Relaxed structures: Fm-3m SrF2(110) on Fd-3m Y2Ti2O7(110)

3 cells of SrF2(110) on 1 of Y2Ti2O7(110), with [1-1-2] along [1-10]; the film is strained by +0.8% and +0.8% in the plane and −0.6% along its normal. The learned potential PET-MAD placed the film on the substrate, for up to three pairs of terminations. DFT then relaxed up to 6 Å on each side of the interface, with the rest of the substrate held and the rest of the film rigid, and the same atoms of each slab alone.

The interface (54 F, 84 O, 27 Sr, 24 Ti and 24 Y atoms), relaxed in r2SCAN+rVV10:
213
Lattice="7.1271 0 0 0 10.0793 0 0 0 53.76" pbc="T T F"
O 2 2.576 6.993
O 5.124 2.575 6.99
Ti 3.562 3.559 7.346
Y 7.125 4.025 7.31
O 2.16 5.068 7.527
O 4.972 5.071 7.528
O 0.002 5.932 8.613
O 3.562 0.152 8.934
O 3.564 7.019 8.925
O 0 9.928 8.885
Y 1.793 1.359 8.968
Y 5.333 1.358 8.968
O 7.126 2.785 9.006
Ti 1.869 6.147 9.018
Ti 5.257 6.149 9.017
O 3.563 3.017 9.062
O 1.45 7.645 10.279
O 5.677 7.645 10.279
O 2 5.03 10.45
O 5.125 5.031 10.448
Ti 0 8.946 10.448
Y 3.565 8.757 10.468
Ti 3.565 3.728 10.922
Y 0.001 3.649 10.964
O 1.444 0.04 11.08
O 5.68 0.04 11.077
O 2.118 2.55 11.124
O 5.01 2.55 11.125
O 3.563 4.652 12.52
Y 5.402 6.449 12.525
Y 1.722 6.451 12.523
O 3.562 7.64 12.463
O 7.126 8.039 12.526
O 3.566 0.519 12.589
Ti 1.795 1.181 12.558
Ti 5.347 1.183 12.559
O 0 2.076 12.571
O 7.125 5.097 12.577
O 1.461 0 14.003
O 5.666 0 14.003
O 2.103 2.52 14.003
O 5.024 2.52 14.003
Y 0 3.78 14.324
Ti 3.564 3.78 14.324
Ti 0 8.819 14.324
Y 3.564 8.819 14.324
O 2.103 5.04 14.645
O 5.024 5.04 14.645
O 1.461 7.559 14.645
O 5.666 7.559 14.645
O 3.564 0 16.106
Y 1.782 1.26 16.106
Y 5.345 1.26 16.106
O 0 2.52 16.106
O 3.564 2.974 16.106
O 0 5.494 16.106
Ti 1.782 6.3 16.106
Ti 5.345 6.3 16.106
O 3.564 7.106 16.106
O 0 9.625 16.106
O 2.103 5.04 17.567
O 5.024 5.04 17.567
O 1.461 7.559 17.567
O 5.666 7.559 17.567
Y 0 3.78 17.887
Ti 3.564 3.78 17.887
Ti 0 8.819 17.887
Y 3.564 8.819 17.887
O 1.461 0 18.208
O 5.666 0 18.208
O 2.103 2.52 18.208
O 5.024 2.52 18.208
O 3.564 0.454 19.669
Ti 1.782 1.26 19.669
Ti 5.345 1.26 19.669
O 0 2.066 19.669
O 3.564 4.586 19.669
O 0 5.04 19.669
Y 1.782 6.3 19.669
Y 5.345 6.3 19.669
O 3.564 7.559 19.669
O 0 8.013 19.669
O 1.461 0 21.13
O 5.666 0 21.13
O 2.103 2.52 21.13
O 5.024 2.52 21.13
Y 0 3.78 21.451
Ti 3.564 3.78 21.451
Ti 0 8.819 21.451
Y 3.564 8.819 21.451
O 2.103 5.04 21.772
O 5.024 5.04 21.772
O 1.461 7.559 21.772
O 5.666 7.559 21.772
O 3.563 0.046 23.197
Y 1.843 1.397 23.233
Y 5.291 1.404 23.248
O 3.563 2.996 23.244
O 7.122 5.538 23.206
Ti 1.773 6.229 23.215
Ti 5.347 6.233 23.201
O 3.557 7.106 23.204
O 0.01 2.594 23.296
O 0.019 9.704 23.258
O 1.428 7.59 24.611
O 2.103 5.067 24.713
O 4.952 5.11 24.677
O 5.668 7.602 24.65
Y 3.526 8.68 24.834
Ti 0.001 8.766 24.868
O 5.53 0.012 25.297
Y 0.059 3.73 25.271
Ti 3.558 3.912 25.311
O 5.079 2.643 25.446
O 1.612 10.063 25.357
O 2.135 2.573 25.472
Ti 5.458 1.174 26.693
Y 5.301 6.415 26.694
O 0.057 8.106 26.679
Ti 1.753 1.101 26.775
O 0.069 1.978 26.842
O 7.067 5.199 26.802
O 3.478 7.835 26.803
O 3.558 4.854 26.91
Y 1.73 6.393 26.866
O 3.612 1.069 27.234
O 5.832 0.055 28.124
O 1.52 9.977 28.298
Ti 0.01 8.605 28.438
O 5.496 7.579 28.633
Y 3.878 9.166 28.578
O 1.081 7.211 28.889
F 4.06 0.751 30.355
F 3.173 8.33 30.452
F 6.82 9.001 30.545
Sr 4.062 3.295 30.603
F 6.351 4.047 30.629
F 4.052 5.645 30.62
Sr 6.325 6.422 30.582
F 1.81 2.53 30.706
Sr 1.695 0.203 30.836
F 0.593 5.927 32.524
Sr 2.948 6.746 32.49
Sr 5.222 10.015 32.544
F 5.173 2.429 32.575
Sr 0.502 3.383 32.578
F 2.88 4.201 32.634
F 5.296 7.533 32.56
F 0.385 0.882 32.702
F 2.852 9.321 32.764
F 4.074 0.846 34.631
F 1.692 2.518 34.635
Sr 4.057 3.362 34.615
F 6.432 4.219 34.59
F 4.082 5.906 34.589
Sr 6.461 6.727 34.611
F 1.687 7.556 34.61
F 6.419 9.219 34.609
Sr 1.665 0.008 34.691
Sr 5.247 0.007 36.645
F 0.489 0.852 36.644
F 5.255 2.523 36.645
Sr 0.496 3.367 36.645
F 2.865 4.212 36.644
F 0.503 5.882 36.645
Sr 2.872 6.727 36.645
F 5.24 7.572 36.644
F 2.879 9.242 36.645
Sr 1.684 0.007 38.673
F 4.053 0.852 38.673
F 1.691 2.523 38.673
Sr 4.059 3.367 38.673
F 6.428 4.212 38.673
F 4.067 5.882 38.673
Sr 6.435 6.727 38.673
F 1.677 7.572 38.673
F 6.443 9.242 38.673
Sr 5.247 0.007 40.702
F 0.489 0.852 40.701
F 5.255 2.523 40.702
Sr 0.496 3.367 40.702
F 2.865 4.212 40.701
F 0.503 5.882 40.702
Sr 2.872 6.727 40.702
F 5.24 7.572 40.701
F 2.879 9.242 40.702
Sr 1.684 0.007 42.707
F 4.058 0.848 42.743
F 1.691 2.524 42.742
Sr 4.06 3.367 42.707
F 6.434 4.208 42.743
F 4.067 5.884 42.742
Sr 6.436 6.726 42.707
F 1.683 7.568 42.743
F 6.443 9.243 42.742
F 0.487 0.853 44.732
F 5.26 2.52 44.731
F 2.862 4.213 44.732
F 0.508 5.88 44.731
F 5.238 7.573 44.732
F 2.884 9.239 44.731
Sr 5.247 0.005 44.824
Sr 0.496 3.365 44.824
Sr 2.871 6.725 44.824
Sr 1.685 0.004 46.622
Sr 4.061 3.364 46.622
Sr 6.436 6.724 46.622
F 3.98 0.903 46.756
F 1.773 2.466 46.754
F 6.356 4.263 46.756
F 4.149 5.825 46.754
F 1.604 7.622 46.756
F 6.525 9.185 46.754

The strained slab of Fm-3m SrF2(110) alone (54 F and 27 Sr atoms), relaxed in r2SCAN+rVV10:
81
Lattice="7.1271 0 0 0 10.0793 0 0 0 30.24" pbc="T T F"
F 3.984 0.9 7.037
F 1.776 2.462 7.04
F 6.359 4.259 7.039
F 4.154 5.822 7.041
F 1.61 7.619 7.036
F 6.529 9.182 7.038
Sr 1.688 0.001 7.172
Sr 4.064 3.36 7.17
Sr 6.442 6.721 7.172
Sr 5.251 0.003 8.968
Sr 0.501 3.362 8.968
Sr 2.876 6.722 8.968
F 0.491 0.85 9.061
F 5.264 2.517 9.061
F 2.868 4.21 9.061
F 0.512 5.876 9.065
F 5.242 7.569 9.063
F 2.888 9.236 9.062
Sr 1.687 0.003 11.088
F 4.061 0.846 11.053
F 1.695 2.522 11.053
Sr 4.064 3.363 11.087
F 6.438 4.206 11.052
F 4.069 5.881 11.052
Sr 6.439 6.723 11.088
F 1.686 7.565 11.053
F 6.445 9.241 11.054
Sr 5.251 0.004 13.093
F 0.493 0.849 13.093
F 5.259 2.52 13.093
Sr 0.5 3.364 13.093
F 2.869 4.209 13.093
F 0.507 5.879 13.093
Sr 2.875 6.724 13.093
F 5.244 7.569 13.093
F 2.883 9.239 13.093
Sr 1.687 0.004 15.122
F 4.056 0.849 15.121
F 1.695 2.52 15.121
Sr 4.063 3.364 15.122
F 6.432 4.209 15.121
F 4.071 5.879 15.121
Sr 6.439 6.724 15.122
F 1.681 7.569 15.121
F 6.447 9.239 15.121
F 0.493 0.849 17.149
F 5.259 2.52 17.15
F 2.869 4.209 17.149
F 0.507 5.879 17.15
F 5.244 7.569 17.149
F 2.883 9.239 17.15
Sr 5.251 0.004 17.15
Sr 0.5 3.364 17.15
Sr 2.875 6.724 17.15
Sr 1.688 0.004 19.155
F 4.062 0.845 19.191
F 1.695 2.521 19.191
Sr 4.064 3.363 19.155
F 6.438 4.205 19.191
F 4.071 5.881 19.191
Sr 6.439 6.723 19.155
F 1.686 7.565 19.191
F 6.446 9.24 19.191
F 0.49 0.85 21.181
F 5.263 2.517 21.18
F 2.866 4.21 21.181
F 0.512 5.876 21.18
F 5.242 7.569 21.181
F 2.887 9.236 21.18
Sr 5.251 0.002 21.272
Sr 0.499 3.362 21.272
Sr 2.875 6.722 21.272
Sr 1.688 0.001 23.07
Sr 4.064 3.361 23.07
Sr 6.44 6.721 23.07
F 3.984 0.9 23.204
F 1.777 2.462 23.202
F 6.359 4.259 23.204
F 4.153 5.822 23.202
F 1.608 7.619 23.204
F 6.528 9.182 23.202
